Relaxed surfaces of CaCrF5 (C2/c)

Miller indices refer to the conventional cell with roughly a = 8.9 Å, b = 6.4 Å, c = 7.5 Å, beta = 114.9°. A slab's termination, or an adsorbate's site, needn't be the most stable one. Unless it was free, the lattice is the bulk crystal's, which may come from another functional.

A (11-2) slab (8 Ca, 8 Cr and 40 F atoms), relaxed in r2SCAN:
56
Lattice="5.5209 0 0 0.9295 10.9956 0 0 0 27.5469" pbc="T T F"
F 5.663 5.826 7.574
F 3.732 8.081 7.775
F 2.92 2.664 8.286
F 5.519 2.678 8.659
Ca 1.483 4.403 8.743
F 2.906 0.066 8.766
F 3.261 5.671 8.821
Cr 4.729 6.861 8.824
Cr 4.154 1.45 8.937
F 6.162 8.108 8.928
Ca 2.409 9.351 9.069
F 5.449 0.141 9.52
F 5.662 5.737 10.115
F 3.808 7.873 10.31
F 3.897 1.772 10.77
F 1.973 3.933 10.969
F 2.149 9.506 11.398
Ca 5.326 0.196 11.996
F 1.519 1.569 12.029
Cr 3.431 8.278 12.144
F 4.687 9.673 12.08
Cr 2.936 2.791 12.153
F 4.38 3.974 12.235
F 2.152 6.914 12.231
Ca 0.584 5.365 12.285
F 4.709 7.079 12.892
F 3.898 1.616 13.322
F 2.01 3.76 13.534
F 3.063 8.707 14.013
F 1.176 10.85 14.225
F 5.886 5.387 14.655
F 2.921 5.552 15.316
Ca 4.49 7.101 15.262
F 6.215 8.492 15.312
Cr 1.643 4.188 15.403
Cr 2.138 9.676 15.394
F 0.387 2.794 15.467
F 3.555 10.898 15.518
Ca 4.338 1.275 15.551
F 2.925 2.961 16.149
F 3.1 8.534 16.578
F 1.177 10.695 16.777
F 1.266 4.593 17.237
F 4.933 6.73 17.432
F 4.216 1.33 18.027
Ca 2.665 3.116 18.478
Cr 5.511 0.021 18.61
F 4.432 4.358 18.619
Cr 5.866 5.606 18.722
F 1.812 6.795 18.726
F 1.238 1.405 18.781
Ca 3.591 8.064 18.804
F 5.076 9.789 18.887
F 2.153 9.803 19.261
F 1.341 4.386 19.772
F 4.932 6.64 19.973

A (10-2) slab (12 Ca, 12 Cr and 60 F atoms), relaxed in r2SCAN:
84
Lattice="6.4516 0 0 0 16.2548 0 0 0 24.9527" pbc="T T F"
F 1.91 0.094 7.457
F 6.401 1.897 7.547
F 6.306 6.254 7.527
F 4.542 8.221 7.456
F 0.051 10.024 7.547
F 0.146 14.382 7.526
Cr 0.089 0.013 7.776
Cr 6.363 8.14 7.776
F 3.814 4.001 7.884
F 2.637 12.129 7.884
Ca 6.044 4.071 8.027
F 1.744 8.05 8.015
Ca 0.408 12.199 8.027
F 4.708 16.177 8.015
F 1.338 4.177 9.422
F 5.113 12.304 9.422
Ca 3.418 8.118 9.482
Ca 3.034 16.245 9.482
F 0.535 0.014 9.596
F 5.917 8.142 9.596
F 3.057 2.182 9.729
Cr 3.251 4.048 9.681
F 3.438 5.918 9.683
F 3.394 10.309 9.729
Cr 3.2 12.175 9.681
F 3.013 14.046 9.684
F 5.135 3.904 10.079
F 1.317 12.031 10.079
F 4.619 0.085 11.183
F 1.833 8.213 11.183
F 0.114 6.231 11.413
F 6.338 14.358 11.413
Cr 6.402 8.098 11.495
Cr 0.05 16.226 11.496
F 0.194 1.84 11.554
F 2.757 4.113 11.597
F 6.257 9.967 11.554
F 3.694 12.24 11.597
Ca 0.341 4.042 11.665
F 4.513 7.988 11.715
Ca 6.111 12.17 11.665
F 1.939 16.115 11.715
F 5.165 4.182 13.238
F 1.287 12.31 13.238
Ca 3.567 0 13.288
Ca 2.885 8.127 13.288
F 3.42 2.203 13.399
F 0.468 8.057 13.356
F 3.031 10.33 13.399
F 5.984 16.185 13.356
Cr 3.275 4.071 13.457
F 3.112 5.939 13.54
Cr 3.176 12.199 13.457
F 3.34 14.066 13.54
F 1.393 3.957 13.77
F 5.059 12.084 13.769
F 1.909 0.139 14.874
F 4.543 8.266 14.874
F 6.283 1.861 15.224
F 0.169 9.988 15.223
F 6.239 6.251 15.269
Cr 6.426 8.122 15.271
F 0.213 14.379 15.269
Cr 0.026 16.25 15.272
F 3.761 4.027 15.357
F 2.691 12.156 15.356
Ca 6.26 4.052 15.471
F 1.887 7.993 15.531
Ca 0.192 12.179 15.471
F 4.564 16.121 15.531
F 1.482 4.12 16.938
Ca 3.633 8.098 16.926
F 4.969 12.247 16.937
Ca 2.818 16.225 16.926
F 0.588 0.041 17.069
F 5.863 8.169 17.068
Cr 3.314 4.03 17.176
Cr 3.137 12.157 17.176
F 3.174 2.145 17.406
F 3.371 5.916 17.426
F 3.277 10.273 17.405
F 3.08 14.043 17.427
F 5.136 3.948 17.497
F 1.315 12.076 17.496

A (100) slab (6 Ca, 6 Cr and 30 F atoms), relaxed in r2SCAN:
42
Lattice="6.4516 0 0 0 7.5281 0 0 0 26.8825" pbc="T T F"
F 0.18 0.03 7.556
F 6.265 3.795 7.556
F 1.938 3.488 9.176
F 4.511 7.251 9.178
Cr 0.005 3.76 9.336
Cr 6.443 7.524 9.335
Ca 3.543 1.885 9.44
F 5.92 1.879 9.391
F 0.528 5.643 9.391
Ca 2.905 5.649 9.441
F 1.912 0.284 9.496
F 4.537 4.047 9.5
F 0.225 3.722 11.244
F 6.228 7.487 11.244
F 3.364 1.918 11.572
F 3.085 5.69 11.573
F 1.342 1.622 13.344
F 5.109 5.387 13.34
F 3.689 0.005 13.445
Ca 6.168 0.005 13.441
Cr 3.226 1.887 13.441
Ca 0.284 3.769 13.441
F 2.763 3.769 13.438
Cr 3.226 5.651 13.441
F 5.109 2.152 13.539
F 1.342 5.916 13.542
F 3.087 1.856 15.31
F 3.367 5.613 15.31
F 6.227 0.052 15.639
F 0.223 3.815 15.639
Ca 2.908 1.889 17.442
F 4.54 3.491 17.386
Ca 3.546 5.653 17.442
F 1.915 7.255 17.382
Cr 6.446 0.014 17.547
F 0.531 1.896 17.492
Cr 0.008 3.778 17.547
F 5.923 5.66 17.491
F 4.514 0.287 17.707
F 1.941 4.051 17.704
F 6.272 3.744 19.327
F 0.186 7.507 19.326
